Relaxed surfaces of La5YO14N2 (P-1)

Miller indices refer to the conventional cell with roughly a = 13.7 Å, b = 12.9 Å, c = 4.0 Å, alpha = 81.3°, beta = 90.1°, gamma = 88.1°. A slab's termination, or an adsorbate's site, needn't be the most stable one. Unless it was free, the lattice is the bulk crystal's, which may come from another functional.

A (311) slab (40 La, 16 N, 112 O and 8 Y atoms), relaxed in r2SCAN with the first 66 atoms held:
176
Lattice="13.0468 0 0 2.087 17.9946 0 0 0 28.1798" pbc="T T F"
O 13.529 13.702 11.858
N 4.012 7.479 12.036
O 9.451 8.773 12.022
O 4.549 12.988 12.018
La 10.613 14.635 12.028
O 10.337 2.632 12.246
O 12.672 5.117 12.172
La 12.552 2.168 12.316
O 5.064 6.768 12.274
La 7.139 12.785 12.396
O 6.443 0.952 12.626
O 9.751 12.289 12.55
La 9.054 0.456 12.78
O 11.129 6.474 12.903
O 5.856 10.61 12.93
La 3.642 11.074 12.86
O 3.522 8.124 13.004
N 12.182 5.762 13.141
La 7.667 16.601 13.148
O 11.644 0.254 13.158
O 6.743 4.469 13.155
O 4.751 17.534 13.318
O 2.117 1.636 13.525
La 9.225 4.241 13.478
La 4.003 14.752 13.47
O 9.972 16.409 13.457
N 2.913 0.716 13.731
O 7.351 8.208 13.827
O 11.564 9.681 13.849
O 2.932 4.9 13.912
O 6.254 14.635 13.854
O 14.805 15.734 13.891
Y 6.068 2.491 13.998
Y 9.496 8.102 14.182
O 4 0.912 14.331
O 12.633 5.693 14.268
O 2.846 12.854 14.289
O 11.397 13.953 14.326
O 8.213 2.385 14.353
N 12.651 9.878 14.449
La 6.339 6.352 14.701
O 13.447 8.957 14.654
O 7.679 12.179 14.723
La 13.648 13.836 14.71
O 12.9 11.053 14.862
N 3.382 4.831 15.039
O 8.821 6.124 15.025
O 3.92 10.34 15.022
La 9.984 11.986 15.031
O 12.042 2.469 15.175
O 11.795 17.978 15.25
O 4.435 4.119 15.277
La 14.01 17.514 15.32
La 6.51 10.137 15.399
O 9.121 9.641 15.554
O 7.9 16.299 15.63
La 10.512 15.802 15.784
O 10.5 3.826 15.906
O 5.227 7.962 15.933
La 3.012 8.425 15.864
O 2.892 5.476 16.008
N 11.552 3.114 16.144
O 6.113 1.82 16.158
La 7.038 13.953 16.152
O 13.102 15.6 16.161
O 4.122 14.886 16.321
O 12.796 14.484 7.704
O 13.36 3.398 7.798
O 8.602 13.675 7.77
O 4.863 11.544 8.23
Y 10.614 13.451 8.275
N 13.779 14.839 8.415
O 10.5 1.193 8.531
La 12.677 1.449 8.558
La 7.658 11.789 8.664
O 1.627 14.032 8.697
O 13.824 16.028 8.831
O 8.935 17.485 8.885
O 5.263 15.74 9.04
O 9.977 11.658 9.111
O 10.737 5.226 9.159
N 4.746 10.722 9.19
La 11.213 17.303 9.181
La 12.941 4.896 9.258
O 5.582 9.801 9.303
La 7.78 15.479 9.431
O 11.21 8.911 9.579
O 10.374 14.983 9.615
O 7.149 3.403 9.794
La 4.316 13.838 9.832
La 9.613 3.069 9.911
O 6.555 13.284 9.913
O 3.369 2.015 10.047
O 3.833 10.886 10.02
O 12.192 2.961 10.212
O 12.873 7.629 10.163
La 6.212 1.245 10.263
O 7.443 7.043 10.312
N 12.231 8.684 10.321
La 9.713 6.849 10.379
La 4.669 17.409 10.41
O 8.505 1.014 10.57
N 3.394 3.166 10.592
O 2.396 3.884 10.598
O 12.321 12.454 10.563
O 0.302 0.396 10.701
O 7.948 10.863 10.757
O 3.553 7.54 10.912
Y 6.703 5.077 10.989
O 6.827 17.304 10.951
O 4.476 3.531 11.127
Y 10.117 10.756 11.123
O 12.508 9.508 11.201
O 14.316 11.808 11.151
N 13.402 12.631 11.182
O 3.513 15.578 11.28
O 12.027 16.613 11.321
O 8.87 4.98 11.362
La 6.983 8.971 11.65
O 8.302 14.851 11.689
La 14.302 16.517 11.671
La 8.581 1.622 16.53
La 3.349 12.07 16.509
O 9.349 13.737 16.491
O 6.694 5.613 16.817
O 5.624 11.975 16.858
O 14.138 13.01 16.9
O 3.056 1.086 16.979
N 4.249 15.957 16.998
O 3.335 16.78 17.029
O 11.088 7.062 17.053
Y 7.534 17.832 17.057
Y 8.861 5.517 17.191
O 10.824 11.284 17.229
O 12.011 3.053 17.268
O 9.703 17.725 17.423
O 2.215 10.197 17.479
O 13.168 6.709 17.582
N 12.17 7.428 17.588
O 7.059 9.579 17.61
O 5.33 16.134 17.617
La 5.852 3.744 17.8
La 12.982 11.179 17.769
N 3.333 1.91 17.859
O 8.121 3.55 17.867
La 9.352 9.348 17.917
O 2.691 2.964 18.017
O 3.372 7.632 17.968
O 12.195 8.578 18.133
O 13.818 17.702 18.16
La 5.951 7.525 18.269
La 13.335 14.75 18.347
O 11.096 15.304 18.267
O 8.415 7.19 18.386
O 4.354 1.682 18.601
O 7.277 13.605 18.565
La 9.871 13.109 18.748
O 9.982 0.793 18.877
La 2.623 5.698 18.921
O 4.827 5.367 19.021
La 6.438 11.285 18.999
N 12.905 17.865 18.99
O 12.388 12.848 19.14
O 7.674 16.93 19.068
O 8.716 11.103 19.295
O 3.827 12.56 19.348
O 2.977 14.556 19.483
La 9.993 16.799 19.516
La 2.887 9.144 19.622
O 5.064 9.4 19.649
N 3.872 13.749 19.764
Y 7.037 15.137 19.905
O 12.788 17.044 19.95
O 2.204 7.195 20.382
O 9.049 14.912 20.41
O 4.855 14.104 20.476
